Relaxed structures from a DFT study of these cases:
- interstitial H in TaB2 (P6/mmm)
- a neutral B vacancy in TaB2 (P6/mmm)
- H trapped at a vacancy of B in TaB2 (P6/mmm)
- a neutral Ta vacancy in TaB2 (P6/mmm)
- H trapped at a vacancy of Ta in TaB2 (P6/mmm)
- H migration by the interstitial mechanism in TaB2 (P6/mmm)

They can include metastable forms, forms that only their symmetry keeps from distorting, and reference structures, such as a clean host or a free molecule. Many lattices were held, and may come from another functional. Learned potentials proposed many of the starting structures, and made any amorphous part.

A supercell (128 B and 63 Ta atoms), relaxed in r2SCAN:
191
Lattice="6.1875 -10.7171 0 -6.1875 -10.7171 0 0 0 -13.2325" pbc="T T T"
B 0 -19.68 -11.63
B -0.001 -17.877 -11.581
B -1.545 -16.971 -11.575
B 1.544 -16.971 -11.575
B -1.549 -15.182 -11.58
B 1.548 -15.182 -11.58
B -3.094 -14.285 -11.574
B -0.001 -14.289 -11.58
B 3.092 -14.286 -11.574
B -3.107 -12.495 -11.58
B -0.001 -12.502 -11.577
B 3.105 -12.494 -11.58
B -4.67 -11.592 -11.629
B -1.55 -11.609 -11.576
B 1.549 -11.608 -11.576
B 4.669 -11.592 -11.629
B -4.67 -9.841 -11.629
B -1.55 -9.824 -11.576
B 1.549 -9.825 -11.576
B 4.669 -9.841 -11.629
B -3.107 -8.938 -11.58
B -0.001 -8.931 -11.577
B 3.105 -8.938 -11.58
B -3.094 -7.148 -11.574
B -0.001 -7.144 -11.58
B 3.092 -7.147 -11.574
B -1.549 -6.251 -11.58
B 1.548 -6.251 -11.58
B -1.545 -4.462 -11.575
B 1.544 -4.462 -11.575
B -0.001 -3.556 -11.581
B -0.001 -1.752 -11.63
Ta 0 -16.085 -9.93
Ta -1.552 -13.395 -9.929
Ta 1.551 -13.394 -9.929
Ta 4.638 -13.398 -9.923
Ta -3.089 -10.717 -9.922
Ta -0.001 -10.716 -9.918
Ta 3.088 -10.716 -9.92
Ta -4.639 -8.036 -9.922
Ta -1.552 -8.038 -9.929
Ta 1.551 -8.039 -9.929
Ta 4.637 -8.035 -9.924
Ta -3.094 -5.358 -9.924
Ta 3.093 -5.358 -9.924
Ta -0.001 -5.348 -9.93
Ta 1.549 -2.681 -9.921
Ta -0.001 0.001 -9.931
B -0.001 -19.647 -8.273
B -0.001 -17.861 -8.277
B -1.548 -16.97 -8.271
B 1.546 -16.97 -8.271
B -1.548 -15.181 -8.273
B 1.547 -15.181 -8.273
B -3.095 -14.29 -8.271
B 0 -14.29 -8.27
B 3.094 -14.29 -8.271
B -3.095 -12.502 -8.275
B -0.001 -12.501 -8.272
B 3.094 -12.503 -8.275
B -4.642 -11.61 -8.275
B -1.547 -11.611 -8.271
B 1.546 -11.612 -8.271
B 4.641 -11.61 -8.275
B -4.642 -9.823 -8.275
B -1.547 -9.821 -8.271
B 1.546 -9.821 -8.271
B 4.641 -9.823 -8.275
B -3.095 -8.931 -8.275
B -0.001 -8.932 -8.272
B 3.094 -8.93 -8.275
B -3.095 -7.143 -8.271
B -0.001 -7.143 -8.27
B 3.093 -7.143 -8.271
B -1.548 -6.252 -8.273
B 1.547 -6.252 -8.273
B -1.548 -4.463 -8.271
B 1.546 -4.463 -8.271
B -0.001 -3.572 -8.276
B -0.001 -1.786 -8.273
Ta -1.546 -18.751 -6.615
Ta 1.545 -18.751 -6.617
Ta -0.001 -16.076 -6.616
Ta -1.547 -13.397 -6.616
Ta 1.546 -13.397 -6.616
Ta -3.097 -10.717 -6.615
Ta 0 -10.717 -6.616
Ta 3.095 -10.717 -6.617
Ta -1.547 -8.036 -6.616
Ta 1.546 -8.036 -6.616
Ta -3.094 -5.358 -6.616
Ta -0.001 -5.357 -6.616
Ta 3.093 -5.358 -6.616
Ta -1.546 -2.683 -6.616
Ta 1.545 -2.682 -6.617
Ta -0.001 0.001 -6.616
B 0 -19.647 -4.96
B 0 -17.861 -4.956
B -1.548 -16.97 -4.962
B 1.547 -16.97 -4.961
B -1.548 -15.181 -4.959
B 1.547 -15.181 -4.959
B -3.095 -14.29 -4.961
B -0.001 -14.29 -4.962
B 3.093 -14.29 -4.962
B -3.095 -12.503 -4.958
B -0.001 -12.501 -4.96
B 3.094 -12.502 -4.958
B -4.642 -11.61 -4.957
B -1.547 -11.612 -4.962
B 1.546 -11.611 -4.961
B 4.64 -11.61 -4.957
B -4.642 -9.823 -4.957
B -1.547 -9.821 -4.961
B 1.546 -9.822 -4.961
B 4.64 -9.823 -4.957
B -3.095 -8.93 -4.958
B -0.001 -8.932 -4.96
B 3.094 -8.931 -4.958
B -3.095 -7.143 -4.962
B -0.001 -7.143 -4.962
B 3.093 -7.143 -4.962
B -1.548 -6.252 -4.959
B 1.547 -6.252 -4.959
B -1.548 -4.463 -4.962
B 1.546 -4.463 -4.961
B 0 -3.572 -4.956
B -0.001 -1.786 -4.96
Ta -0.001 -16.084 -3.302
Ta -1.552 -13.394 -3.304
Ta 1.551 -13.394 -3.304
Ta 4.638 -13.398 -3.31
Ta -3.09 -10.716 -3.313
Ta -0.001 -10.716 -3.315
Ta 3.088 -10.716 -3.31
Ta -4.639 -8.035 -3.309
Ta -1.552 -8.038 -3.304
Ta 1.551 -8.039 -3.304
Ta 4.637 -8.035 -3.311
Ta -3.094 -5.358 -3.308
Ta 3.093 -5.358 -3.308
Ta -0.001 -5.348 -3.302
Ta 1.549 -2.681 -3.309
Ta -0.001 0.001 -3.301
B -0.001 -17.877 -1.652
B -1.545 -16.971 -1.657
B 1.544 -16.971 -1.657
B -1.549 -15.182 -1.652
B 1.548 -15.182 -1.652
B -3.094 -14.285 -1.658
B -0.001 -14.289 -1.653
B 3.092 -14.285 -1.659
B -3.107 -12.494 -1.653
B -0.001 -12.502 -1.655
B 3.106 -12.495 -1.653
B -1.55 -11.608 -1.656
B 1.548 -11.609 -1.656
B -1.55 -9.825 -1.656
B 1.548 -9.824 -1.656
B -3.107 -8.938 -1.653
B -0.001 -8.931 -1.655
B 3.105 -8.938 -1.653
B -3.094 -7.148 -1.659
B -0.001 -7.144 -1.653
B 3.092 -7.147 -1.659
B -1.549 -6.251 -1.652
B 1.548 -6.251 -1.652
B -1.545 -4.462 -1.657
B 1.544 -4.462 -1.657
B -0.001 -3.556 -1.652
B -0.001 -19.681 -1.603
B -4.67 -11.592 -1.604
B 4.669 -11.592 -1.604
B -4.67 -9.841 -1.604
B 4.669 -9.841 -1.604
B -0.001 -1.752 -1.602
Ta -0.001 -16.079 0
Ta -4.646 -13.382 -0.001
Ta -1.55 -13.395 0
Ta 1.549 -13.395 0
Ta 4.645 -13.382 0
Ta -3.111 -10.716 0.001
Ta 0 -10.716 0
Ta 3.11 -10.716 -0.001
Ta -4.646 -8.051 -0.001
Ta 4.645 -8.051 0
Ta -1.55 -8.038 0
Ta 1.549 -8.038 0
Ta -3.094 -5.358 0
Ta -0.001 -5.354 0
Ta 3.093 -5.358 0

A supercell (128 B, 1 H and 63 Ta atoms), relaxed in r2SCAN:
192
Lattice="6.1875 -10.7171 0 -6.1875 -10.7171 0 0 0 -13.2325" pbc="T T T"
Ta 0 -10.717 -13.23
H -0.006 -19.988 -12.942
B 0.001 -19.697 -11.622
B 0 -17.871 -11.576
B -1.547 -16.968 -11.575
B 1.547 -16.969 -11.575
B -1.548 -15.183 -11.581
B 1.548 -15.183 -11.581
B -3.093 -14.287 -11.572
B 0 -14.292 -11.576
B 3.092 -14.287 -11.572
B -3.103 -12.497 -11.576
B 0 -12.503 -11.576
B 3.103 -12.497 -11.576
B -4.665 -11.597 -11.626
B -1.549 -11.61 -11.575
B 1.549 -11.611 -11.574
B 4.665 -11.597 -11.626
B -4.629 -9.854 -11.573
B 4.628 -9.854 -11.571
B -1.546 -9.825 -11.575
B 1.545 -9.825 -11.574
B -3.096 -8.938 -11.577
B 0 -8.931 -11.577
B 3.095 -8.938 -11.577
B -3.091 -7.145 -11.571
B 0 -7.143 -11.581
B 3.09 -7.145 -11.572
B -1.548 -6.25 -11.581
B 1.548 -6.25 -11.581
B -1.545 -4.461 -11.577
B 1.545 -4.461 -11.577
B 0 -3.556 -11.58
B 0 -1.752 -11.628
Ta 0 -16.089 -9.927
Ta -1.55 -13.397 -9.925
Ta 1.55 -13.397 -9.924
Ta -3.084 -10.719 -9.909
Ta 0 -10.719 -9.916
Ta 3.084 -10.719 -9.909
Ta -4.633 -8.036 -9.921
Ta -1.549 -8.039 -9.928
Ta 1.548 -8.039 -9.928
Ta 4.633 -8.037 -9.924
Ta -3.093 -5.358 -9.922
Ta 3.093 -5.359 -9.923
Ta 0 -5.348 -9.933
Ta -1.55 -2.683 -9.92
Ta 1.55 -2.683 -9.919
Ta 0 -0.002 -9.93
B 0 -19.648 -8.275
B 0 -17.863 -8.277
B -1.547 -16.971 -8.27
B 1.547 -16.971 -8.269
B -1.547 -15.182 -8.273
B 1.547 -15.182 -8.273
B -3.094 -14.291 -8.269
B 0 -14.294 -8.268
B 3.094 -14.291 -8.269
B -3.093 -12.505 -8.271
B 0 -12.504 -8.267
B 3.093 -12.505 -8.271
B -4.641 -11.612 -8.273
B -1.544 -11.616 -8.265
B 1.544 -11.616 -8.265
B 4.641 -11.611 -8.273
B -4.641 -9.824 -8.269
B -1.545 -9.823 -8.268
B 1.544 -9.823 -8.268
B 4.641 -9.823 -8.269
B -3.094 -8.932 -8.273
B 0 -8.933 -8.271
B 3.095 -8.932 -8.273
B -3.095 -7.145 -8.271
B 0 -7.144 -8.27
B 3.095 -7.145 -8.271
B -1.547 -6.253 -8.273
B 1.547 -6.253 -8.273
B -1.547 -4.465 -8.27
B 1.547 -4.465 -8.27
B 0 -3.574 -8.274
B 0 -1.788 -8.271
Ta -1.547 -18.751 -6.614
Ta 1.546 -18.751 -6.615
Ta 0 -16.079 -6.617
Ta -1.547 -13.399 -6.614
Ta 1.546 -13.399 -6.615
Ta -3.095 -10.719 -6.618
Ta 0 -10.719 -6.614
Ta 3.095 -10.719 -6.618
Ta -1.546 -8.039 -6.617
Ta 1.546 -8.039 -6.617
Ta -3.094 -5.359 -6.616
Ta 0 -5.358 -6.614
Ta 3.093 -5.359 -6.616
Ta -1.545 -2.684 -6.615
Ta 1.545 -2.684 -6.615
Ta 0 -0.002 -6.615
B 0 -19.647 -4.965
B 0 -17.86 -4.956
B -1.548 -16.968 -4.962
B 1.548 -16.968 -4.962
B -1.548 -15.182 -4.959
B 1.548 -15.182 -4.959
B -3.094 -14.291 -4.961
B 0 -14.293 -4.961
B 3.093 -14.291 -4.961
B -3.094 -12.504 -4.958
B 0 -12.502 -4.959
B 3.093 -12.504 -4.958
B -4.64 -11.611 -4.959
B -1.547 -11.613 -4.961
B 1.546 -11.613 -4.961
B 4.64 -11.611 -4.959
B -4.64 -9.824 -4.959
B -1.547 -9.823 -4.961
B 1.547 -9.823 -4.961
B 4.64 -9.824 -4.959
B -3.094 -8.931 -4.961
B 0 -8.933 -4.96
B 3.093 -8.931 -4.96
B -3.093 -7.143 -4.964
B 0 -7.144 -4.962
B 3.092 -7.143 -4.964
B -1.547 -6.252 -4.959
B 1.547 -6.252 -4.959
B -1.548 -4.464 -4.963
B 1.548 -4.464 -4.963
B 0 -3.573 -4.956
B 0 -1.788 -4.962
Ta 0 -16.081 -3.302
Ta -4.638 -13.397 -3.312
Ta -1.552 -13.394 -3.303
Ta 1.552 -13.394 -3.303
Ta 4.638 -13.397 -3.312
Ta -3.087 -10.716 -3.312
Ta 0 -10.716 -3.314
Ta 3.087 -10.716 -3.312
Ta -4.636 -8.034 -3.321
Ta -1.552 -8.039 -3.305
Ta 1.551 -8.039 -3.304
Ta 4.635 -8.034 -3.321
Ta -3.094 -5.358 -3.307
Ta 3.094 -5.358 -3.307
Ta 0 -5.348 -3.305
Ta 0 -0.002 -3.309
B 0 -19.674 -1.659
B 0 -17.88 -1.653
B -1.545 -16.973 -1.659
B 1.545 -16.972 -1.659
B -1.548 -15.183 -1.653
B 1.548 -15.183 -1.653
B -3.094 -14.284 -1.658
B 0 -14.289 -1.654
B 3.094 -14.284 -1.658
B -3.106 -12.494 -1.653
B 0 -12.502 -1.654
B 3.106 -12.494 -1.653
B -1.548 -11.609 -1.656
B 1.548 -11.609 -1.656
B -1.548 -9.825 -1.656
B 1.548 -9.825 -1.656
B -3.102 -8.938 -1.66
B 0 -8.93 -1.655
B 3.102 -8.938 -1.659
B -3.091 -7.146 -1.659
B 0 -7.143 -1.655
B 3.091 -7.146 -1.658
B -1.546 -6.248 -1.655
B 1.546 -6.248 -1.655
B -1.543 -4.459 -1.659
B 1.543 -4.459 -1.659
B 0 -3.554 -1.653
B -4.668 -11.591 -1.607
B 4.668 -11.591 -1.607
B -4.662 -9.838 -1.619
B 4.661 -9.838 -1.619
B 0 -1.75 -1.605
Ta 0 -16.078 -0.005
Ta -4.645 -13.379 0
Ta -1.546 -13.396 0.001
Ta 1.546 -13.397 0.001
Ta 4.645 -13.379 0.001
Ta -3.109 -10.716 0
Ta 3.108 -10.716 -0.001
Ta 4.633 -8.051 -0.004
Ta -4.631 -8.05 -0.007
Ta -1.55 -8.036 -0.002
Ta 1.55 -8.036 -0.002
Ta -3.092 -5.353 -0.006
Ta 0 -5.353 0.001
Ta 3.091 -5.352 -0.007

A supercell (128 B, 1 H and 63 Ta atoms), relaxed in r2SCAN:
192
Lattice="6.1875 -10.7171 0 -6.1875 -10.7171 0 0 0 -13.2325" pbc="T T T"
Ta 0 -16.08 -13.228
Ta -4.645 -13.381 -13.229
Ta 1.549 -13.393 -13.227
Ta 0.001 -10.714 -13.228
Ta 0 -5.354 -13.226
H -5.541 -9.623 -12.65
B -0.043 -19.677 -11.593
B -0.003 -17.881 -11.591
B -1.548 -16.974 -11.574
B 1.549 -16.967 -11.581
B -1.549 -15.182 -11.581
B 1.55 -15.182 -11.582
B -3.091 -14.287 -11.572
B 0 -14.29 -11.579
B 3.095 -14.286 -11.573
B -3.099 -12.498 -11.576
B 0 -12.503 -11.576
B 3.107 -12.495 -11.577
B -4.657 -11.611 -11.607
B -1.549 -11.611 -11.572
B 1.55 -11.608 -11.575
B 4.669 -11.593 -11.627
B -4.646 -9.874 -11.594
B -1.552 -9.829 -11.575
B 1.548 -9.823 -11.575
B 4.647 -9.84 -11.61
B -3.108 -8.944 -11.59
B -0.002 -8.931 -11.578
B 3.101 -8.934 -11.576
B -3.092 -7.141 -11.58
B -0.003 -7.144 -11.579
B 3.091 -7.147 -11.57
B 1.547 -6.251 -11.58
B -1.55 -6.25 -11.581
B -1.547 -4.46 -11.576
B 1.545 -4.46 -11.575
B -0.001 -3.556 -11.578
B -0.001 -1.752 -11.628
Ta -4.651 -8.059 -9.975
Ta -0.001 -16.089 -9.938
Ta -1.549 -13.399 -9.916
Ta 1.551 -13.396 -9.934
Ta 4.635 -13.403 -9.913
Ta -3.07 -10.727 -9.88
Ta 0.002 -10.719 -9.921
Ta 3.09 -10.718 -9.916
Ta -1.554 -8.041 -9.929
Ta 1.547 -8.038 -9.925
Ta 4.621 -8.022 -9.885
Ta -3.099 -5.367 -9.915
Ta 3.09 -5.357 -9.92
Ta -0.001 -5.349 -9.936
Ta 1.548 -2.681 -9.922
Ta -0.004 -0.005 -9.921
B 0.002 -19.647 -8.271
B 0.004 -17.863 -8.277
B -1.546 -16.966 -8.263
B 1.544 -16.976 -8.274
B -1.546 -15.183 -8.272
B 1.546 -15.184 -8.273
B -3.096 -14.293 -8.268
B 0.001 -14.296 -8.271
B 3.092 -14.292 -8.27
B -3.095 -12.509 -8.266
B 0.003 -12.505 -8.269
B 3.092 -12.504 -8.272
B -4.644 -11.613 -8.268
B -1.543 -11.614 -8.267
B 1.545 -11.614 -8.268
B 4.639 -11.612 -8.27
B -4.643 -9.822 -8.273
B -1.544 -9.819 -8.264
B 1.544 -9.824 -8.27
B 4.639 -9.824 -8.269
B -3.099 -8.929 -8.276
B -0.001 -8.932 -8.271
B 3.088 -8.934 -8.268
B -3.099 -7.148 -8.271
B -0.004 -7.144 -8.271
B 3.09 -7.141 -8.268
B -1.55 -6.255 -8.273
B 1.543 -6.252 -8.27
B -1.547 -4.465 -8.27
B 1.544 -4.465 -8.268
B 0 -3.575 -8.273
B 0 -1.789 -8.268
Ta -1.547 -18.751 -6.628
Ta 1.546 -18.749 -6.601
Ta -0.002 -16.078 -6.605
Ta -1.545 -13.399 -6.622
Ta 1.547 -13.399 -6.609
Ta -3.096 -10.718 -6.63
Ta -0.001 -10.719 -6.612
Ta 3.093 -10.718 -6.615
Ta -1.546 -8.038 -6.612
Ta 1.544 -8.037 -6.617
Ta -3.093 -5.358 -6.622
Ta -0.003 -5.358 -6.608
Ta 3.092 -5.359 -6.614
Ta -1.545 -2.683 -6.619
Ta 1.544 -2.684 -6.61
Ta 0 0.001 -6.611
B -0.004 -19.647 -4.961
B -0.004 -17.861 -4.957
B -1.549 -16.971 -4.962
B 1.548 -16.966 -4.963
B -1.548 -15.18 -4.957
B 1.551 -15.18 -4.959
B -3.093 -14.289 -4.962
B 0 -14.289 -4.963
B 3.095 -14.29 -4.96
B -3.092 -12.5 -4.957
B -0.001 -12.501 -4.96
B 3.095 -12.503 -4.957
B -4.639 -11.609 -4.958
B -1.548 -11.612 -4.962
B 1.548 -11.611 -4.96
B 4.64 -11.609 -4.958
B -4.639 -9.826 -4.96
B -1.548 -9.824 -4.962
B 1.547 -9.821 -4.961
B 4.639 -9.821 -4.958
B -3.092 -8.934 -4.959
B -0.001 -8.931 -4.959
B 3.095 -8.928 -4.958
B -3.091 -7.14 -4.962
B -0.001 -7.144 -4.962
B 3.094 -7.143 -4.962
B -1.549 -6.25 -4.959
B 1.548 -6.253 -4.958
B -1.55 -4.463 -4.96
B 1.547 -4.462 -4.961
B -0.003 -3.571 -4.955
B -0.001 -1.786 -4.96
Ta -0.002 -16.081 -3.313
Ta 3.092 -16.075 -3.296
Ta -4.637 -13.396 -3.315
Ta -1.551 -13.392 -3.298
Ta 1.553 -13.393 -3.309
Ta 4.639 -13.394 -3.305
Ta -3.087 -10.715 -3.3
Ta 0.001 -10.715 -3.318
Ta 3.087 -10.715 -3.312
Ta 6.187 -10.715 -3.307
Ta -4.638 -8.033 -3.333
Ta -1.548 -8.036 -3.307
Ta 1.552 -8.038 -3.305
Ta 4.637 -8.033 -3.3
Ta 3.092 -5.356 -3.308
Ta -0.002 -5.348 -3.309
B 0 -17.869 -1.661
B -1.545 -16.965 -1.661
B 1.545 -16.971 -1.658
B -1.547 -15.181 -1.653
B 1.548 -15.179 -1.655
B -3.094 -14.285 -1.658
B 0.002 -14.289 -1.653
B 3.095 -14.28 -1.659
B -3.106 -12.496 -1.655
B 0.003 -12.502 -1.654
B 3.106 -12.491 -1.653
B -1.544 -11.61 -1.658
B 1.549 -11.607 -1.656
B -1.545 -9.822 -1.66
B 1.548 -9.824 -1.656
B -3.102 -8.934 -1.662
B 0.001 -8.929 -1.656
B 3.103 -8.938 -1.655
B -3.095 -7.146 -1.66
B 0 -7.141 -1.653
B 3.089 -7.143 -1.66
B -1.546 -6.248 -1.654
B 1.546 -6.248 -1.652
B -1.541 -4.457 -1.659
B 1.543 -4.46 -1.658
B 0.003 -3.554 -1.652
B 0 -19.667 -1.627
B -4.67 -11.588 -1.604
B 4.671 -11.587 -1.605
B -4.66 -9.833 -1.628
B 4.671 -9.837 -1.604
B 0.003 -1.748 -1.605
Ta -3.093 -16.073 -0.002
Ta 3.102 -16.059 -0.017
Ta -1.547 -13.396 -0.006
Ta 4.648 -13.377 -0.006
Ta -3.09 -10.726 -0.023
Ta 3.111 -10.714 0
Ta -4.635 -8.033 -0.01
Ta -1.553 -8.038 -0.002
Ta 1.546 -8.036 0
Ta 4.626 -8.037 -0.021
